Relaxed structures: P42/mnm MgTa2O6(100) on Pmn21 Ag3PS4(100)

2 cells of MgTa2O6(100) on 2 of Ag3PS4(100), with [001] along [01-1]; the film is strained by +4.6% and −1.5% in the plane and −1.2% along its normal. The learned potential PET-MAD placed the film on the substrate, for up to three pairs of terminations. DFT then relaxed up to 6 Å on each side of the interface, with the rest of the substrate held and the rest of the film rigid, and the same atoms of each slab alone.

The interface (36 Ag, 16 Mg, 96 O, 12 P, 48 S and 32 Ta atoms), relaxed in r2SCAN+rVV10:
240
Lattice="6.4887 6.8547 0 -6.4887 6.8547 0 0 0 56" pbc="T T F"
S -4.183 4.721 6.978
S 2.306 4.721 6.978
Ag -3.85 9.336 7.592
Ag 2.639 9.336 7.592
S -1.231 5.432 8.31
S -1.231 12.287 8.31
P -3.252 5.496 8.6
P 3.236 5.496 8.6
S -4.103 7.39 8.859
S 2.385 7.39 8.859
Ag -0.203 0.552 9.278
Ag -0.203 7.407 9.278
S -3.801 4.559 10.382
S 2.688 4.559 10.382
Ag -2.941 8.976 10.441
Ag 3.548 8.976 10.441
Ag 0.139 4.883 10.551
Ag 0.138 11.738 10.551
S -0.501 2.406 10.866
S -0.501 9.261 10.866
P 0.167 1.339 12.519
Ag -3.265 5.852 12.519
Ag 3.223 5.852 12.519
S -0.699 6.331 12.519
S 5.789 6.331 12.519
S -4.282 8.176 12.519
P 0.167 8.193 12.519
S 2.207 8.176 12.519
S -0.468 2.363 14.194
Ag 0.337 4.81 14.206
S -0.468 9.218 14.194
Ag 0.337 11.664 14.206
S -3.712 4.492 14.623
S 2.776 4.492 14.623
Ag -2.907 8.9 14.611
Ag 3.581 8.9 14.611
Ag -0.021 1.003 16.298
P -3.078 5.516 16.298
S -1.038 5.533 16.298
P 3.411 5.516 16.298
S -3.943 7.378 16.298
S 2.545 7.378 16.298
Ag -0.021 7.857 16.298
S -1.038 12.388 16.298
S -3.712 4.492 17.973
S 2.776 4.492 17.973
Ag -2.907 8.9 17.985
Ag 3.581 8.9 17.985
S -0.468 2.363 18.401
Ag 0.337 4.81 18.39
S -0.468 9.218 18.401
Ag 0.337 11.664 18.39
P 0.167 1.339 20.076
Ag -3.265 5.852 20.076
Ag 3.223 5.852 20.076
S -0.699 6.331 20.076
S 5.789 6.331 20.076
S -4.282 8.176 20.076
P 0.167 8.193 20.076
S 2.207 8.176 20.076
S -0.468 2.363 21.751
Ag 0.337 4.81 21.763
S -0.468 9.218 21.751
Ag 0.337 11.664 21.763
S -3.712 4.492 22.18
S 2.776 4.492 22.18
Ag -2.907 8.9 22.168
Ag 3.581 8.9 22.168
P 3.432 5.526 23.839
Ag 0.036 7.775 23.813
S -1.018 12.434 23.826
Ag -0.01 1.074 23.921
P -3.088 5.51 23.864
S -1.046 5.484 23.882
S -3.923 7.398 23.889
S 2.598 7.415 23.925
S -3.77 4.499 25.547
S 2.788 4.463 25.505
Ag -3.05 8.856 25.796
Ag 3.44 8.899 25.861
S -0.525 9.122 25.925
Ag 0.256 11.55 25.932
S -0.521 2.484 25.962
Ag 0.391 4.9 26.052
Ag 3.044 6.299 27.136
Ag -3.262 6.331 27.172
S 5.652 6.446 27.375
P 0.039 1.448 27.669
S -0.777 6.296 27.704
P 0.009 8.217 27.718
S -4.432 8.347 27.956
S 2.025 8.303 28.044
Ag -0.541 11.491 28.934
S -0.909 2.385 29.256
S -0.952 9.185 29.271
Ag 0.308 4.635 29.359
O 2.757 4.006 30.418
O -2.075 5.019 30.683
O 5.526 6.17 30.699
O 0.14 6.721 30.735
O 2.294 9.746 30.728
O -5.06 8.175 30.931
Mg 0.807 8.539 31.248
Ta -0.337 0.813 31.561
Mg 3.863 5.346 31.56
Ta 1.792 3.056 31.677
Ta -3.532 4.265 31.713
Ta -1.364 6.507 31.795
O -0.051 2.856 32.309
O 4.324 7.66 32.404
O -1.148 8.389 32.435
O 1.125 11.269 32.416
O -3.253 6.226 32.469
O 2.102 4.969 32.631
O -3.646 9.154 33.031
O -1.588 11.239 33.047
O -2.733 3.321 33.115
O -6.093 6.819 33.099
O 1.658 7.8 33.069
O -0.506 5.611 33.171
Mg -4.156 7.19 33.943
Ta 3.356 8.325 33.911
Ta 0.114 11.807 33.895
Mg -0.876 3.708 33.989
Ta 1.309 5.996 34.019
Ta -1.911 9.424 33.982
O 3.007 6.588 34.836
O -0.217 10.008 34.775
O -1.395 1.826 34.869
O 0.889 4.293 34.932
O -4.662 5.274 34.898
O -2.329 7.729 34.874
O 2.509 9.456 35.329
O -2.987 10.389 35.327
O -0.75 12.887 35.346
O -1.881 4.847 35.419
O 0.242 7.003 35.362
O -5.128 8.29 35.392
Ta -0.331 0.893 36.225
Ta -3.576 4.32 36.225
Ta 1.797 3.215 36.342
Mg 3.978 5.483 36.283
Ta -1.447 6.643 36.342
Mg 0.733 8.91 36.283
O 0.109 2.662 37.185
O 2.191 4.929 37.231
O -3.135 6.089 37.185
O 4.471 7.38 37.234
O -1.054 8.357 37.231
O 1.227 10.808 37.234
O -2.674 3.213 37.65
O -5.918 6.64 37.65
O -0.393 5.67 37.653
O 1.732 7.801 37.704
O -3.637 9.098 37.653
O -1.512 11.229 37.704
Ta 3.412 8.364 38.546
Ta 0.167 11.792 38.546
Mg -0.891 3.768 38.607
Mg -4.135 7.195 38.607
Ta 1.299 6.023 38.669
Ta -1.945 9.451 38.669
O 2.977 6.58 39.508
O -0.267 10.007 39.508
O -1.388 1.86 39.559
O 0.895 4.314 39.559
O -4.632 5.287 39.559
O -2.349 7.741 39.559
O 1.351 1.441 40.026
O -1.893 4.868 40.026
O 0.234 6.999 39.976
O 2.519 9.459 39.977
O -3.011 10.427 39.976
O -0.725 12.887 39.977
Ta -0.331 0.893 40.876
Ta -3.576 4.32 40.876
Mg 3.978 5.483 40.933
Mg 0.733 8.91 40.933
Ta 1.797 3.215 40.992
Ta -1.447 6.643 40.992
O 0.109 2.662 41.835
O -3.135 6.089 41.835
O 2.191 4.929 41.882
O 4.471 7.38 41.884
O -1.054 8.357 41.882
O 1.227 10.808 41.884
O -2.674 3.213 42.3
O -0.393 5.67 42.303
O -5.918 6.64 42.3
O -3.637 9.098 42.303
O 1.732 7.801 42.354
O -1.512 11.229 42.354
Ta 3.412 8.364 43.196
Ta 0.167 11.792 43.196
Mg -0.891 3.768 43.257
Ta 1.299 6.023 43.319
Mg -4.135 7.195 43.257
Ta -1.945 9.451 43.319
O 2.98 6.57 44.142
O -0.264 9.997 44.142
O -1.409 1.847 44.213
O 0.871 4.317 44.196
O -4.653 5.274 44.213
O -2.373 7.745 44.196
O 0.217 6.993 44.635
O 2.499 9.444 44.639
O -3.028 10.421 44.635
O -0.745 12.871 44.639
O -1.87 4.852 44.708
O -5.115 8.28 44.708
Ta -0.325 0.839 45.557
Ta 1.731 3.164 45.596
Ta -3.569 4.267 45.557
Mg 3.978 5.428 45.592
Ta -1.513 6.591 45.596
Mg 0.733 8.856 45.592
O 2.103 5.033 46.433
O -1.141 8.461 46.433
O 0.036 2.677 46.47
O -3.209 6.104 46.47
O 4.409 7.369 46.503
O 1.165 10.797 46.503
O -2.792 3.282 47.007
O -6.036 6.709 47.007
O -0.507 5.972 47.054
O -3.751 9.399 47.054
O 1.552 7.981 47.214
O -1.692 11.408 47.214
Ta 1.326 5.95 47.854
Ta 3.461 8.206 47.874
Ta -1.918 9.377 47.854
Ta 0.216 11.634 47.874
Mg -0.897 3.577 48.072
Mg -4.141 7.005 48.072
O 2.868 6.626 48.823
O -0.377 10.053 48.823
O 0.615 4.626 48.874
O -2.63 8.054 48.874
O -1.819 2.09 49.015
O -5.064 5.517 49.015

The strained slab of P42/mnm MgTa2O6(100) alone (16 Mg, 96 O and 32 Ta atoms), relaxed in r2SCAN+rVV10:
144
Lattice="6.4887 6.8547 0 -6.4887 6.8547 0 0 0 32" pbc="T T F"
O 3.057 3.775 6.753
O -0.188 7.202 6.753
O 1.243 1.469 6.948
O -2.001 4.897 6.948
O 5.488 6.308 6.916
O 2.244 9.736 6.916
Mg 3.977 5.253 7.693
Mg 0.733 8.68 7.693
Ta -0.302 0.802 7.912
Ta 1.836 3.057 7.891
Ta -3.547 4.229 7.912
Ta -1.408 6.484 7.891
O -0.067 2.833 8.563
O -3.312 6.26 8.563
O 4.349 7.713 8.697
O 1.105 11.14 8.697
O 2.069 4.985 8.751
O -1.175 8.413 8.751
O -2.778 3.326 9.345
O -0.46 5.657 9.268
O -6.023 6.754 9.345
O 1.651 7.805 9.306
O -3.704 9.085 9.268
O -1.593 11.233 9.307
Mg -0.892 3.715 10.178
Ta 1.301 5.966 10.212
Mg -4.136 7.143 10.178
Ta 3.352 8.307 10.171
Ta -1.943 9.394 10.212
Ta 0.107 11.735 10.171
O -1.405 1.835 11.128
O 0.881 4.287 11.129
O -4.649 5.263 11.128
O 2.996 6.556 11.05
O -2.363 7.714 11.129
O -0.248 9.983 11.05
O -1.888 4.846 11.627
O 0.221 6.971 11.559
O -5.133 8.273 11.627
O 2.495 9.447 11.574
O -3.023 10.399 11.559
O -0.75 12.874 11.574
Ta -0.333 0.881 12.456
Ta -3.577 4.309 12.456
Mg 3.976 5.471 12.514
Mg 0.732 8.898 12.514
Ta 1.796 3.204 12.573
Ta -1.448 6.631 12.573
O 0.108 2.65 13.416
O -3.136 6.077 13.416
O 2.189 4.918 13.463
O 4.47 7.369 13.465
O -1.055 8.345 13.463
O 1.226 10.796 13.465
O -2.675 3.201 13.881
O -0.394 5.659 13.884
O -5.92 6.629 13.881
O 1.731 7.79 13.935
O -3.638 9.086 13.884
O -1.513 11.217 13.935
Mg -0.892 3.756 14.838
Mg -4.137 7.184 14.838
Ta 3.41 8.353 14.777
Ta 0.166 11.78 14.777
Ta 1.298 6.012 14.9
Ta -1.947 9.439 14.9
O 2.976 6.568 15.739
O -0.269 9.996 15.739
O -1.389 1.849 15.79
O 0.894 4.303 15.79
O -4.633 5.276 15.79
O -2.35 7.73 15.79
O 0.232 6.988 16.207
O 2.518 9.448 16.208
O -3.012 10.415 16.207
O -0.726 12.875 16.208
O 1.35 1.429 16.257
O -1.894 4.857 16.257
Ta -0.333 0.881 17.107
Ta -3.577 4.309 17.107
Ta 1.796 3.204 17.224
Mg 3.976 5.471 17.164
Ta -1.448 6.631 17.224
Mg 0.732 8.898 17.164
O 0.108 2.65 18.066
O 2.189 4.918 18.113
O -3.136 6.077 18.066
O 4.47 7.369 18.115
O -1.055 8.345 18.113
O 1.226 10.796 18.115
O -2.675 3.201 18.531
O -0.394 5.659 18.534
O -5.92 6.629 18.531
O -3.638 9.086 18.534
O 1.731 7.79 18.585
O -1.513 11.217 18.585
Ta 3.41 8.353 19.427
Ta 0.166 11.78 19.427
Mg -0.892 3.756 19.488
Ta 1.298 6.012 19.55
Mg -4.137 7.184 19.488
Ta -1.947 9.439 19.55
O -1.41 1.835 20.444
O 0.87 4.306 20.427
O -4.654 5.263 20.444
O 2.979 6.559 20.373
O -2.374 7.733 20.427
O -0.266 9.986 20.373
O -1.872 4.841 20.939
O 0.215 6.982 20.866
O -5.116 8.268 20.939
O 2.498 9.432 20.87
O -3.029 10.409 20.866
O -0.747 12.859 20.87
Ta -0.326 0.828 21.789
Ta 1.73 3.152 21.827
Ta -3.57 4.255 21.789
Mg 3.976 5.417 21.823
Ta -1.514 6.58 21.827
Mg 0.732 8.844 21.823
O 0.034 2.666 22.701
O 2.102 5.022 22.664
O -3.21 6.093 22.701
O 4.408 7.358 22.734
O -1.142 8.449 22.664
O 1.164 10.785 22.734
O -2.793 3.27 23.238
O -6.038 6.698 23.238
O -0.508 5.96 23.285
O -3.753 9.388 23.285
O 1.551 7.969 23.445
O -1.693 11.397 23.445
Ta 1.325 5.939 24.085
Ta 3.459 8.195 24.105
Ta -1.919 9.366 24.085
Ta 0.215 11.622 24.105
Mg -0.898 3.566 24.303
Mg -4.143 6.993 24.303
O 0.614 4.615 25.105
O 2.867 6.615 25.055
O -2.631 8.042 25.105
O -0.378 10.042 25.055
O -1.82 2.078 25.246
O -5.065 5.505 25.246
